Relaxed structures: R-3m LiCoO2(10-14) on F-43m GaAs(110)

3 cells of LiCoO2(10-14) on 2 of GaAs(110), with [20-2-1] along [001]; the film is strained by +0.1% and −5.0% in the plane and +1.8% along its normal. The learned potential PET-MAD placed the film on the substrate, for up to three pairs of terminations. DFT then relaxed up to 6 Å on each side of the interface, with the rest of the substrate held and the rest of the film rigid, and the same atoms of each slab alone.

The interface (24 As, 27 Co, 24 Ga, 27 Li and 54 O atoms), relaxed in r2SCAN+rVV10:
156
Lattice="0 5.6497 0 -7.9899 0 0 0 0 53.76" pbc="T T F"
As -4.003 1.229 6.505
As -0.008 1.229 6.505
Ga -6 2.421 7.174
Ga -2.005 2.421 7.174
Ga -3.996 0.015 8.658
Ga -0.001 0.015 8.658
As -5.995 4.246 8.758
As -2 4.246 8.758
As -3.996 1.387 10.724
As -0.001 1.387 10.724
Ga -5.992 2.811 10.755
Ga -1.998 2.811 10.755
Ga -3.995 0 12.737
Ga 0 0 12.737
As -5.992 4.237 12.737
As -1.998 4.237 12.737
As -3.995 1.412 14.735
As 0 1.412 14.735
Ga -5.992 2.825 14.735
Ga -1.998 2.825 14.735
Ga -3.995 0 16.732
Ga 0 0 16.732
As -5.992 4.237 16.732
As -1.998 4.237 16.732
As -3.995 1.412 18.73
As 0 1.412 18.73
Ga -5.992 2.825 18.73
Ga -1.998 2.825 18.73
Ga -3.995 0 20.727
Ga 0 0 20.727
As -5.992 4.237 20.727
As -1.998 4.237 20.727
As -3.995 1.412 22.725
As 0 1.412 22.725
Ga -5.992 2.825 22.725
Ga -1.998 2.825 22.725
Ga -3.964 0.001 24.729
Ga -0.028 0.001 24.729
As -1.996 4.225 24.719
As -5.991 4.275 24.684
Ga -5.99 2.721 26.545
As -3.956 1.448 26.714
As -0.034 1.448 26.715
Ga -1.995 2.885 26.767
As -5.988 4.132 28.453
Ga -7.848 5.596 28.627
Ga -4.127 5.596 28.626
As -1.993 4.351 28.708
O -7.379 0.157 30.509
O -4.594 0.157 30.509
Co -5.987 4.393 30.777
Li -5.986 1.619 30.921
Co -3.263 4.441 30.942
Co -0.721 4.441 30.942
O -1.992 0.159 31.045
Li -3.293 1.605 31.077
Li -0.691 1.606 31.077
O -7.334 3.127 31.078
O -4.639 3.127 31.078
O -1.992 3.125 31.237
O -5.986 4.481 32.811
O -3.361 4.458 32.883
O -0.622 4.458 32.883
Li -1.992 0.289 33.006
Co -7.307 3.13 32.978
Co -4.666 3.13 32.978
Li -7.304 0.265 33.092
Li -4.668 0.265 33.094
O -5.986 1.775 33.093
O -3.328 1.806 33.143
O -0.655 1.806 33.143
Co -1.991 3.143 33.064
O -7.309 3.071 34.924
O -4.663 3.071 34.924
Co -5.986 1.736 35.029
Co -3.327 1.742 35.048
Co -0.656 1.742 35.048
O -1.991 3.074 34.984
O -7.317 0.4 35.146
O -4.656 0.4 35.146
Li -5.986 4.542 35.052
Li -3.325 4.55 35.071
Li -0.657 4.55 35.07
O -1.991 0.408 35.151
O -5.986 1.676 36.959
O -3.323 1.676 36.959
O -0.66 1.676 36.959
Co -7.318 0.342 37.063
Co -4.654 0.342 37.063
Co -1.991 0.342 37.063
Li -7.318 3.167 37.063
Li -4.654 3.167 37.063
Li -1.991 3.167 37.063
O -5.986 4.657 37.167
O -3.323 4.657 37.167
O -0.66 4.657 37.167
O -7.318 0.281 38.982
O -4.655 0.281 38.982
O -1.991 0.281 38.982
Li -5.986 1.772 39.086
Li -3.323 1.772 39.086
Li -0.659 1.772 39.086
Co -5.986 4.596 39.086
Co -3.323 4.596 39.086
Co -0.659 4.596 39.086
O -7.318 3.262 39.19
O -4.655 3.262 39.19
O -1.991 3.262 39.19
O -5.986 4.536 41.006
O -3.323 4.536 41.006
O -0.66 4.536 41.006
Li -7.318 0.377 41.109
Li -4.654 0.377 41.109
Li -1.991 0.377 41.109
Co -7.318 3.201 41.109
Co -4.654 3.201 41.109
Co -1.991 3.201 41.109
O -5.986 1.867 41.213
O -3.323 1.867 41.213
O -0.66 1.867 41.213
O -7.318 3.141 43.029
O -4.655 3.141 43.029
O -1.991 3.141 43.029
Co -5.986 1.806 43.133
Co -3.323 1.806 43.133
Co -0.659 1.806 43.133
Li -5.986 4.631 43.132
Li -3.323 4.631 43.132
Li -0.659 4.631 43.132
O -7.318 0.472 43.236
O -4.655 0.472 43.236
O -1.991 0.472 43.236
O -5.986 1.748 45.043
O -3.323 1.748 45.043
O -0.659 1.748 45.043
Co -7.318 0.429 45.17
Co -4.654 0.429 45.17
Co -1.991 0.429 45.17
Li -7.319 3.206 45.214
Li -4.656 3.206 45.214
Li -1.993 3.206 45.214
O -5.986 4.763 45.31
O -3.323 4.763 45.31
O -0.66 4.763 45.31
O -7.317 0.371 47.103
O -4.654 0.371 47.103
O -1.99 0.371 47.103
Co -5.985 4.661 47.139
Co -3.322 4.661 47.139
Co -0.658 4.661 47.139
Li -5.984 1.911 47.269
Li -3.321 1.911 47.269
Li -0.658 1.911 47.269
O -7.316 3.39 47.261
O -4.653 3.39 47.261
O -1.99 3.39 47.261

The strained slab of R-3m LiCoO2(10-14) alone (27 Co, 27 Li and 54 O atoms), relaxed in r2SCAN+rVV10:
108
Lattice="0 5.6497 0 -7.9899 0 0 0 0 30.24" pbc="T T F"
O -7.317 0.187 6.945
O -4.653 0.187 6.945
O -1.99 0.187 6.945
Li -5.985 1.669 6.974
Li -3.321 1.669 6.974
Li -0.658 1.669 6.974
O -7.317 3.211 7.122
O -4.653 3.211 7.122
O -1.99 3.211 7.122
Co -5.985 4.575 7.071
Co -3.322 4.575 7.071
Co -0.658 4.575 7.071
O -5.985 4.46 8.913
O -3.322 4.46 8.913
O -0.658 4.46 8.913
Li -7.317 0.351 8.991
Li -4.653 0.351 8.991
Li -1.99 0.351 8.991
Co -7.316 3.142 9.038
Co -4.653 3.142 9.038
Co -1.99 3.142 9.038
O -5.985 1.819 9.163
O -3.322 1.819 9.163
O -0.658 1.819 9.163
O -7.316 3.09 10.966
O -4.653 3.09 10.966
O -1.99 3.09 10.966
Co -5.985 1.756 11.073
Co -3.322 1.756 11.073
Co -0.658 1.756 11.073
Li -5.985 4.578 11.103
Li -3.322 4.578 11.103
Li -0.658 4.578 11.103
O -7.316 0.423 11.179
O -4.653 0.423 11.179
O -1.99 0.423 11.179
O -5.985 1.698 12.993
O -3.322 1.698 12.993
O -0.658 1.698 12.993
Co -7.316 0.363 13.097
Co -4.653 0.363 13.097
Co -1.99 0.363 13.097
Li -7.316 3.188 13.097
Li -4.653 3.188 13.097
Li -1.989 3.188 13.097
O -5.985 4.679 13.201
O -3.321 4.679 13.201
O -0.658 4.679 13.201
O -7.317 0.303 15.016
O -4.653 0.303 15.016
O -1.99 0.303 15.016
Li -5.984 1.793 15.12
Li -3.321 1.793 15.12
Li -0.658 1.793 15.12
Co -5.985 4.618 15.12
Co -3.321 4.618 15.12
Co -0.658 4.618 15.12
O -7.316 3.284 15.224
O -4.653 3.284 15.224
O -1.99 3.284 15.224
O -5.985 4.558 17.039
O -3.322 4.558 17.039
O -0.658 4.558 17.039
Li -7.316 0.398 17.143
Li -4.653 0.398 17.143
Li -1.989 0.398 17.143
Co -7.316 3.223 17.143
Co -4.653 3.223 17.143
Co -1.99 3.223 17.143
O -5.985 1.889 17.247
O -3.321 1.889 17.247
O -0.658 1.889 17.247
O -7.317 3.163 19.062
O -4.653 3.163 19.062
O -1.99 3.163 19.062
Co -5.985 1.828 19.166
Co -3.321 1.828 19.166
Co -0.658 1.828 19.166
Li -5.984 4.653 19.166
Li -3.321 4.653 19.166
Li -0.658 4.653 19.166
O -7.316 0.494 19.27
O -4.653 0.494 19.27
O -1.99 0.494 19.27
O -5.984 1.77 21.077
O -3.321 1.77 21.077
O -0.658 1.77 21.077
Co -7.316 0.451 21.204
Co -4.653 0.451 21.204
Co -1.99 0.451 21.204
Li -7.318 3.228 21.248
Li -4.654 3.228 21.248
Li -1.991 3.228 21.248
O -5.985 4.784 21.344
O -3.322 4.784 21.344
O -0.658 4.784 21.344
O -7.315 0.392 23.137
O -4.652 0.392 23.137
O -1.989 0.392 23.137
Co -5.984 4.683 23.172
Co -3.32 4.683 23.172
Co -0.657 4.683 23.172
Li -5.983 1.933 23.302
Li -3.32 1.933 23.302
Li -0.656 1.933 23.302
O -7.315 3.412 23.294
O -4.651 3.412 23.294
O -1.988 3.412 23.294
